Relaxed structures: Fm-3m SrF2(110) on Amm2 BaTiO3(010)

1 cell of SrF2(110) on 1 of BaTiO3(010), with [1-10] along [100]; the film is strained by −1.6% and −2.7% in the plane and +1.9% along its normal. The learned potential PET-MAD placed the film on the substrate, for up to three pairs of terminations. DFT then relaxed up to 6 Å on each side of the interface, with the rest of the substrate held and the rest of the film rigid, and the same atoms of each slab alone.

The interface (7 Ba, 18 F, 21 O, 9 Sr and 7 Ti atoms), relaxed in r2SCAN+rVV10:
62
Lattice="3.9716 0 0 0 5.6833 0 0 0 51.2" pbc="T T F"
O 1.984 1.417 6.542
Ba 0.003 0.006 7.602
O 3.967 3.015 7.699
Ti 1.995 2.628 7.785
O 1.982 4.432 9.085
O 1.986 1.513 9.205
O 3.968 0.065 10.535
Ti 1.992 5.599 10.531
Ba 0.003 2.854 10.585
O 1.986 4.354 11.948
O 1.986 1.513 11.995
Ba 0 0.007 13.389
Ti 1.986 2.783 13.389
O 0 2.919 13.389
O 1.986 1.513 14.783
O 1.986 4.354 14.829
O 0 0.078 16.223
Ba 0 2.849 16.223
Ti 1.986 5.625 16.223
O 1.986 4.354 17.617
O 1.986 1.513 17.663
Ba 0 0.007 19.057
Ti 1.986 2.783 19.057
O 0 2.919 19.057
O 1.992 1.518 20.423
O 1.998 4.343 20.562
Ba 3.953 2.871 21.818
O 0.052 0.07 21.907
Ti 1.896 5.618 21.963
O 1.998 1.573 23.168
O 2.02 4.505 23.478
Ti 1.942 2.739 24.495
O 0.041 3.026 24.647
Ba 0.007 0.046 25.311
O 2.015 1.6 25.895
F 0.025 4.064 27.776
F 0.026 1.144 28.066
Sr 2.012 2.539 28.106
Sr 0.025 5.398 30.034
F 2.011 1.154 30.124
F 2.011 3.967 30.087
F 0.025 4 32.146
F 0.025 1.101 32.152
Sr 2.011 2.553 32.173
F 2.011 1.158 34.233
F 2.011 3.95 34.233
Sr 0.025 5.396 34.233
F 0.025 1.109 36.314
Sr 2.011 2.554 36.314
F 0.025 3.999 36.314
F 2.011 1.158 38.395
F 2.011 3.95 38.395
Sr 0.025 5.396 38.395
F 0.025 1.103 40.486
Sr 2.01 2.554 40.454
F 0.025 4.002 40.485
F 2.011 1.158 42.532
F 2.011 3.949 42.532
Sr 0.024 5.395 42.615
Sr 2.012 2.553 44.49
F 0.027 1.179 44.632
F 0.027 3.924 44.625

The strained slab of Fm-3m SrF2(110) alone (18 F and 9 Sr atoms), relaxed in r2SCAN+rVV10:
27
Lattice="3.9716 0 0 0 5.6833 0 0 0 30.24" pbc="T T F"
F 0.024 1.188 6.802
F 0.024 3.934 6.806
Sr 2.01 2.562 6.942
Sr 0.02 5.405 8.816
F 2.011 1.167 8.9
F 2.008 3.958 8.901
F 0.025 1.111 10.949
Sr 2.009 2.563 10.978
F 0.022 4.011 10.95
F 2.008 1.166 13.039
F 2.008 3.958 13.039
Sr 0.022 5.404 13.039
F 0.022 1.117 15.12
Sr 2.008 2.562 15.12
F 0.022 4.007 15.12
F 2.008 1.166 17.201
F 2.008 3.958 17.201
Sr 0.022 5.404 17.201
F 0.023 1.111 19.292
Sr 2.008 2.562 19.26
F 0.023 4.011 19.292
F 2.008 1.166 21.339
F 2.009 3.957 21.338
Sr 0.021 5.404 21.422
Sr 2.009 2.561 23.297
F 0.024 1.187 23.438
F 0.024 3.932 23.431
